Relaxed point defects in C5Zr2Al4 (R-3m)

Each is one defect in a periodic cell, named by the atoms that it adds and removes. Nearby atoms may have rearranged, and its site needn't be the most stable one. Unless it was free, the lattice is the bulk crystal's, which may come from another functional.

O in place of one C atom (Al36C44OZr18), relaxed in r2SCAN:
99
Lattice="5.0137 8.684 0 -10.0274 0 0 0 -1.9298 13.6713" pbc="T T T"
C -5.014 2.896 0.008
C -6.682 5.791 0.003
C -3.345 5.791 0.003
Zr 0 1.943 1.314
Zr -3.33 7.713 1.332
Zr 3.33 7.713 1.332
Zr -6.683 1.931 1.355
Zr -3.344 1.931 1.355
Zr -5.014 4.822 1.362
Zr -1.67 4.825 1.357
Zr 1.67 4.825 1.357
Zr 0 7.719 1.354
C -8.369 0.957 2.781
C -5.014 0.961 2.759
C -1.658 0.957 2.781
C -6.689 3.859 2.764
C -3.338 3.859 2.764
C 0 3.859 2.754
C -5.014 6.772 2.783
C -1.67 6.755 2.75
C 1.67 6.755 2.75
Al 0 0.004 3.542
Al 0 5.789 3.65
Al -6.693 -0.002 3.651
Al -3.335 -0.002 3.651
Al -5.014 2.893 3.654
Al -1.662 2.887 3.651
Al 1.662 2.887 3.651
Al -3.343 5.798 3.652
Al 3.343 5.798 3.652
O 0 0 5.419
C -6.719 -0.005 5.592
C -3.309 -0.005 5.592
C -5.014 2.894 5.587
C -1.65 2.868 5.593
C 1.65 2.868 5.593
C -3.355 5.821 5.593
C 0 5.79 5.586
C 3.355 5.821 5.593
Al -5.014 0.964 5.911
Al -6.685 3.859 5.91
Al -3.342 3.859 5.91
Al 0 3.867 5.918
Al -1.665 6.751 5.92
Al 1.665 6.751 5.92
Al -8.358 0.964 5.986
Al -1.669 0.964 5.986
Al -5.014 6.757 5.986
Al -5.014 2.895 7.745
Al -6.672 -0.013 7.763
Al -3.355 -0.013 7.763
Al -1.666 2.912 7.762
Al 1.666 2.912 7.762
Al -3.325 5.785 7.764
Al 0 5.789 7.761
Al 3.325 5.785 7.764
C -8.366 0.959 8.056
C -5.014 0.966 8.073
C -1.661 0.959 8.056
C -6.684 3.859 8.073
C -3.343 3.859 8.073
C 0 3.864 8.081
C -5.014 6.767 8.055
C -1.668 6.752 8.081
C 1.668 6.752 8.081
Al 0 0 8.299
Al -8.282 1.007 10.026
Al -5.014 0.969 10.012
Al -1.746 1.007 10.026
Al -6.681 3.858 10.012
Al -3.346 3.858 10.012
Al 0 3.866 10.012
Al -5.014 6.668 10.024
Al -1.666 6.751 10.012
Al 1.666 6.751 10.012
C 0 0.001 10.743
C -6.676 0.004 10.902
C -3.351 0.004 10.902
C -5.014 2.894 10.912
C -1.679 2.899 10.903
C 1.679 2.899 10.903
C -3.341 5.781 10.898
C 0 5.791 10.911
C 3.341 5.781 10.898
Zr -8.348 -0.97 12.301
Zr -5.014 -0.964 12.311
Zr -1.679 -0.97 12.301
Zr -6.676 1.934 12.326
Zr -3.351 1.934 12.326
Zr 0 1.944 12.301
Zr -5.014 4.816 12.323
Zr -1.668 4.823 12.308
Zr 1.668 4.823 12.308
C 0 -1.923 13.645
C -6.694 -1.926 13.661
C -3.333 -1.926 13.661
C -1.665 0.959 13.656
C 1.665 0.959 13.656
C 0 3.851 13.655
